Relaxed structures from a DFT study of the threading edge (a-type) dislocation in SiC (P63mc)

They can include metastable forms and reference structures, such as a clean host or a free molecule. Learned potentials proposed many of the starting structures, and made any amorphous part.

A clean dipole's atoms and cell (240 C and 240 Si atoms), relaxed in r2SCAN:
480
Lattice="13.9761 -16.1839 0.0155 16.7733 16.1839 -0.0007 0 0 10.0766" pbc="T T T"
Si 9.294 -5.977 0.008
Si 6.232 -5.939 0.006
Si 12.313 -5.94 0.008
Si 21.563 -5.741 0.014
Si 4.816 -3.27 0.009
Si 10.713 -3.333 0.011
Si 13.662 -3.201 0.01
Si 26.379 -3.053 0.013
Si 11.755 -0.526 0.01
Si 0.649 -0.441 0
Si 14.769 -0.447 0.008
Si 17.83 -0.384 0.011
Si 28.301 -0.406 0.016
Si 25.139 -0.294 0.022
Si 5.853 2.11 0.013
Si 9.453 2.097 0.026
Si 12.654 2.24 0.006
Si 10.813 4.912 0.004
Si 22.989 5.194 0.011
Si 21.455 7.726 0.006
Si 19.975 10.345 0.004
Si 18.613 13.046 0.004
Si 15.547 13.078 0.001
Si 6.615 -0.772 0.079
Si 8.922 -0.804 0.115
Si 20.972 -0.249 0.074
C 21.515 2.605 1.845
C 13.541 -13.934 1.897
C 12.234 -11.254 1.893
C 15.303 -11.275 1.901
C 18.436 -11.31 1.91
C 10.807 -8.596 1.886
C 13.846 -8.607 1.895
C 16.926 -8.587 1.903
C 20.043 -8.563 1.909
C 7.755 -8.536 1.882
C 6.231 -5.968 1.879
C 9.293 -6.011 1.879
C 12.314 -5.966 1.89
C 15.34 -5.905 1.898
C 18.43 -5.842 1.902
C 24.708 -5.762 1.909
C 21.571 -5.726 1.914
C 7.767 -3.472 1.853
C 10.718 -3.369 1.887
C 4.831 -3.263 1.891
C 13.663 -3.227 1.898
C 16.697 -3.166 1.9
C 19.834 -3.051 1.905
C 26.419 -3.08 1.911
C 23.193 -2.948 1.897
C 9.11 -0.765 1.938
C 6.486 -0.679 1.93
C 3.642 -0.493 1.878
C 11.843 -0.548 1.889
C 14.778 -0.458 1.893
C 0.645 -0.444 1.887
C 17.787 -0.392 1.898
C 28.331 -0.414 1.905
C 25.227 -0.313 1.906
C 20.771 -0.123 1.893
C 5.907 2.1 1.899
C 9.307 2.056 1.907
C 2.674 2.219 1.887
C 12.579 2.211 1.897
C 15.684 2.298 1.886
C 27.287 2.301 1.886
C 18.653 2.404 1.867
C 24.392 2.485 1.859
C 7.623 4.816 1.897
C 10.781 4.884 1.904
C 13.906 4.972 1.894
C 16.959 5.04 1.885
C 25.998 5.027 1.88
C 19.95 5.121 1.876
C 22.983 5.137 1.883
C 9.165 7.642 1.897
C 12.274 7.669 1.896
C 15.365 7.699 1.89
C 18.411 7.724 1.885
C 21.454 7.694 1.882
C 19.981 10.332 1.886
C 13.859 10.386 1.892
C 16.94 10.38 1.889
C 18.621 13.032 1.89
C 15.566 13.062 1.891
Si 15.016 -14.86 2.53
Si 13.726 -12.163 2.528
Si 16.825 -12.183 2.527
Si 10.677 -12.115 2.527
Si 12.307 -9.494 2.527
Si 15.374 -9.494 2.529
Si 18.48 -9.491 2.529
Si 9.264 -9.422 2.526
Si 10.809 -6.861 2.526
Si 7.756 -6.82 2.525
Si 13.84 -6.84 2.527
Si 16.905 -6.784 2.528
Si 20.025 -6.71 2.53
Si 23.135 -6.681 2.535
Si 9.263 -4.296 2.518
Si 6.258 -4.249 2.518
Si 12.232 -4.216 2.524
Si 15.223 -4.12 2.526
Si 18.323 -4.03 2.527
Si 21.533 -3.846 2.543
Si 7.788 -1.771 2.514
Si 10.539 -1.626 2.523
Si 4.999 -1.502 2.537
Si 2.091 -1.378 2.521
Si 13.38 -1.441 2.522
Si 16.369 -1.376 2.516
Si 26.709 -1.305 2.547
Si 19.487 -1.249 2.503
Si 7.509 0.982 2.475
Si 11.087 1.171 2.508
Si 4.173 1.256 2.509
Si 14.244 1.318 2.515
Si 17.278 1.39 2.509
Si 25.725 1.445 2.538
Si 28.723 1.356 2.532
Si 20.198 1.536 2.483
Si 6.012 3.916 2.504
Si 9.224 3.894 2.504
Si 12.396 4.016 2.513
Si 15.485 4.089 2.516
Si 18.499 4.165 2.511
Si 24.461 4.229 2.532
Si 21.471 4.306 2.528
Si 7.621 6.675 2.513
Si 10.733 6.721 2.519
Si 13.839 6.776 2.52
Si 16.903 6.813 2.52
Si 22.985 6.85 2.527
Si 19.927 6.851 2.523
Si 21.469 9.417 2.524
Si 12.286 9.489 2.522
Si 15.39 9.485 2.521
Si 18.442 9.476 2.523
Si 17.06 12.15 2.522
Si 20.072 12.081 2.524
Si 13.969 12.176 2.522
Si 15.829 14.837 2.52
Si 24.777 -3.94 2.552
Si 23.691 -1.258 2.662
Si 22.905 1.823 2.651
C 7.766 -1.861 4.33
C 15.066 -14.865 4.429
C 13.75 -12.17 4.424
C 16.844 -12.186 4.427
C 10.694 -12.125 4.42
C 12.315 -9.503 4.419
C 15.383 -9.501 4.424
C 18.485 -9.494 4.431
C 9.269 -9.424 4.411
C 10.812 -6.872 4.409
C 13.839 -6.851 4.419
C 7.752 -6.83 4.405
C 16.901 -6.792 4.428
C 20.026 -6.716 4.437
C 23.136 -6.694 4.441
C 6.252 -4.277 4.39
C 9.264 -4.327 4.394
C 12.228 -4.241 4.408
C 15.201 -4.135 4.421
C 18.304 -4.041 4.432
C 21.542 -3.834 4.447
C 10.564 -1.703 4.404
C 5.043 -1.524 4.411
C 13.336 -1.469 4.417
C 2.146 -1.393 4.416
C 16.313 -1.403 4.413
C 19.411 -1.302 4.399
C 23.777 -1.286 4.409
C 26.786 -1.308 4.431
C 7.457 1.059 4.419
C 11.063 1.173 4.425
C 4.212 1.26 4.42
C 14.189 1.306 4.421
C 28.777 1.346 4.424
C 17.215 1.379 4.414
C 25.777 1.421 4.416
C 20.116 1.576 4.396
C 22.929 1.681 4.389
C 6.016 3.924 4.414
C 9.215 3.866 4.418
C 12.382 4.004 4.418
C 15.465 4.074 4.416
C 18.478 4.161 4.41
C 24.477 4.219 4.408
C 21.457 4.287 4.405
C 7.624 6.661 4.422
C 10.727 6.705 4.422
C 13.837 6.762 4.42
C 16.899 6.804 4.414
C 19.922 6.844 4.406
C 22.981 6.84 4.403
C 21.467 9.406 4.402
C 12.294 9.47 4.426
C 15.399 9.476 4.418
C 18.449 9.469 4.41
C 17.086 12.139 4.414
C 20.09 12.071 4.404
C 13.994 12.166 4.423
C 15.89 14.826 4.414
C 24.791 -3.979 4.46
Si 12.248 -11.264 5.048
Si 15.318 -11.283 5.047
Si 18.442 -11.315 5.043
Si 10.809 -8.603 5.047
Si 13.849 -8.617 5.047
Si 16.927 -8.595 5.046
Si 20.044 -8.574 5.048
Si 7.751 -8.547 5.044
Si 6.229 -5.982 5.044
Si 9.289 -6.03 5.045
Si 12.308 -5.982 5.046
Si 15.33 -5.917 5.046
Si 18.421 -5.852 5.048
Si 21.573 -5.737 5.048
Si 7.762 -3.519 5.049
Si 4.856 -3.279 5.038
Si 13.633 -3.244 5.045
Si 16.664 -3.18 5.045
Si 6.6 -0.698 5.005
Si 0.712 -0.453 5.042
Si 14.704 -0.47 5.049
Si 17.677 -0.378 5.049
Si 28.403 -0.425 5.05
Si 25.295 -0.344 5.03
Si 9.297 2.014 5.042
Si 5.909 2.113 5.026
Si 2.707 2.213 5.035
Si 12.552 2.206 5.041
Si 15.64 2.286 5.044
Si 24.4 2.462 5.034
Si 21.534 2.553 5.04
Si 7.622 4.803 5.034
Si 10.771 4.862 5.031
Si 13.895 4.96 5.037
Si 16.945 5.032 5.04
Si 26.006 5.024 5.047
Si 19.947 5.112 5.045
Si 22.981 5.116 5.035
Si 9.164 7.63 5.035
Si 12.277 7.653 5.038
Si 15.367 7.691 5.04
Si 18.413 7.717 5.041
Si 21.453 7.685 5.041
Si 19.991 10.325 5.039
Si 13.873 10.377 5.04
Si 16.955 10.373 5.04
Si 18.654 13.024 5.04
Si 15.602 13.057 5.038
Si 13.579 -13.945 5.052
Si 24.722 -5.784 5.058
Si 10.707 -3.425 5.051
Si 19.815 -3.069 5.051
Si 26.451 -3.084 5.053
Si 23.249 -2.938 5.067
Si 9.08 -1.026 5.102
Si 11.769 -0.564 5.066
Si 3.72 -0.502 5.06
Si 20.483 -0.056 5.108
Si 27.321 2.286 5.051
Si 18.599 2.412 5.052
C 13.571 -13.937 6.941
C 15.311 -11.271 6.937
C 18.435 -11.307 6.939
C 12.246 -11.249 6.934
C 10.814 -8.579 6.927
C 13.849 -8.598 6.934
C 16.925 -8.586 6.94
C 20.043 -8.577 6.947
C 7.755 -8.512 6.92
C 6.228 -5.959 6.917
C 9.294 -5.998 6.919
C 12.305 -5.947 6.928
C 15.332 -5.898 6.936
C 18.425 -5.847 6.945
C 21.563 -5.744 6.949
C 7.762 -3.498 6.91
C 10.68 -3.352 6.917
C 4.848 -3.278 6.908
C 13.626 -3.22 6.929
C 16.673 -3.164 6.936
C 19.817 -3.068 6.946
C 6.94 -0.783 6.878
C 8.58 -0.808 6.892
C 11.613 -0.55 6.943
C 0.734 -0.45 6.93
C 3.842 -0.508 6.942
C 14.677 -0.466 6.934
C 17.714 -0.407 6.928
C 28.405 -0.42 6.941
C 20.75 -0.303 6.893
C 25.358 -0.338 6.916
C 5.91 2.115 6.929
C 9.389 2.089 6.939
C 2.696 2.217 6.929
C 12.598 2.228 6.937
C 15.678 2.295 6.934
C 27.32 2.3 6.937
C 18.665 2.374 6.932
C 24.433 2.548 6.898
C 21.541 2.586 6.903
C 7.634 4.796 6.935
C 10.798 4.898 6.927
C 13.913 4.983 6.929
C 16.966 5.037 6.927
C 19.959 5.125 6.921
C 26.011 5.056 6.925
C 22.985 5.176 6.904
C 9.165 7.632 6.935
C 12.274 7.678 6.934
C 15.37 7.706 6.93
C 18.416 7.731 6.924
C 21.45 7.713 6.916
C 19.986 10.34 6.919
C 13.858 10.395 6.934
C 16.949 10.387 6.928
C 18.65 13.034 6.923
C 15.582 13.066 6.928
C 24.691 -5.746 6.958
C 26.406 -3.067 6.952
C 23.125 -2.884 6.968
Si 6.388 -2.491 7.549
Si 24.135 0.845 7.538
Si 21.923 0.906 7.548
Si 12.1 -13.013 7.571
Si 15.162 -13.049 7.571
Si 13.797 -10.37 7.568
Si 16.889 -10.39 7.568
Si 10.772 -10.314 7.568
Si 9.298 -7.713 7.566
Si 12.331 -7.704 7.567
Si 15.376 -7.69 7.567
Si 18.471 -7.67 7.568
Si 21.586 -7.612 7.57
Si 7.766 -5.181 7.566
Si 10.772 -5.097 7.57
Si 4.759 -5.022 7.56
Si 13.777 -5.005 7.565
Si 16.834 -4.965 7.566
Si 19.946 -4.887 7.567
Si 23.124 -4.779 7.574
Si 9.151 -2.547 7.572
Si 3.453 -2.281 7.559
Si 12.056 -2.331 7.567
Si 15.066 -2.257 7.564
Si 18.142 -2.198 7.564
Si 28.06 -2.192 7.571
Si 21.332 -2.074 7.558
Si 24.882 -2.081 7.572
Si 5.562 0.341 7.569
Si 9.895 0.337 7.589
Si 2.365 0.446 7.563
Si 13.038 0.452 7.572
Si 16.094 0.517 7.571
Si 26.959 0.533 7.569
Si 30.011 0.478 7.574
Si 19.085 0.616 7.58
Si 7.642 2.926 7.572
Si 4.351 3.074 7.557
Si 10.928 3.091 7.561
Si 14.08 3.193 7.563
Si 17.118 3.265 7.568
Si 25.931 3.324 7.563
Si 20.055 3.397 7.563
Si 22.999 3.482 7.551
Si 6.059 5.753 7.554
Si 9.192 5.772 7.557
Si 12.324 5.86 7.558
Si 15.416 5.92 7.56
Si 18.443 5.98 7.562
Si 21.463 5.998 7.562
Si 24.519 5.958 7.564
Si 22.993 8.513 7.562
Si 10.709 8.591 7.56
Si 13.824 8.597 7.559
Si 16.9 8.617 7.56
Si 19.945 8.597 7.56
Si 12.32 11.317 7.556
Si 15.436 11.288 7.558
Si 18.507 11.266 7.559
Si 17.182 13.961 7.557
C 10.76 -10.308 9.45
C 9.301 -7.696 9.445
C 7.77 -5.15 9.438
C 4.745 -5.016 9.449
C 6.331 -2.477 9.432
C 9.209 -2.505 9.437
C 5.373 0.369 9.438
C 10.094 0.376 9.445
C 2.267 0.459 9.447
C 19.249 0.615 9.446
C 22.21 0.897 9.432
C 23.841 0.857 9.431
C 17.164 3.279 9.447
C 25.898 3.326 9.436
C 20.094 3.398 9.427
C 23.003 3.532 9.418
C 18.455 5.985 9.446
C 21.466 6.015 9.441
C 24.523 5.976 9.441
C 22.998 8.525 9.444
C 19.941 8.605 9.448
C 12.063 -13.001 9.457
C 15.125 -13.039 9.466
C 13.783 -10.361 9.46
C 16.879 -10.381 9.469
C 12.332 -7.695 9.455
C 15.377 -7.679 9.464
C 18.475 -7.662 9.47
C 21.584 -7.602 9.477
C 10.789 -5.079 9.452
C 13.794 -4.988 9.46
C 16.852 -4.95 9.464
C 19.959 -4.872 9.47
C 23.122 -4.779 9.479
C 3.403 -2.269 9.45
C 12.107 -2.306 9.456
C 15.119 -2.239 9.461
C 18.195 -2.18 9.465
C 28.012 -2.186 9.472
C 21.386 -2.053 9.483
C 24.83 -2.086 9.478
C 13.151 0.474 9.453
C 16.196 0.533 9.458
C 26.83 0.548 9.467
C 29.928 0.488 9.466
C 7.647 2.886 9.47
C 4.322 3.083 9.46
C 10.962 3.108 9.468
C 14.122 3.209 9.459
C 6.059 5.753 9.461
C 9.193 5.775 9.464
C 12.335 5.871 9.462
C 15.429 5.931 9.454
C 10.709 8.597 9.463
C 13.821 8.605 9.458
C 16.897 8.624 9.452
C 12.306 11.325 9.458
C 15.418 11.296 9.455
C 18.49 11.275 9.452
C 17.134 13.969 9.452
Si 13.518 -13.93 10.088
Si 15.29 -11.265 10.087
Si 18.419 -11.302 10.09
Si 12.225 -11.24 10.085
Si 10.806 -8.573 10.084
Si 13.843 -8.59 10.085
Si 16.921 -8.579 10.086
Si 20.042 -8.571 10.087
Si 7.759 -8.502 10.083
Si 15.342 -5.886 10.084
Si 18.435 -5.835 10.084
Si 24.691 -5.74 10.087
Si 7.763 -3.434 10.068
Si 16.709 -3.146 10.084
Si 19.852 -3.046 10.083
Si 23.129 -2.912 10.075
Si 3.71 -0.496 10.072
Si 2.645 2.222 10.074
Si 15.737 2.31 10.078
Si 27.262 2.312 10.083
Si 18.732 2.385 10.068
Si 24.367 2.532 10.066
Si 21.617 2.574 10.062
Si 7.633 4.795 10.074
Si 13.933 4.996 10.078
Si 16.987 5.049 10.077
Si 19.984 5.126 10.077
Si 25.99 5.053 10.08
Si 9.165 7.641 10.075
Si 12.28 7.687 10.077
Si 15.373 7.715 10.077
Si 18.42 7.734 10.079
Si 13.849 10.406 10.076
Si 16.937 10.395 10.078
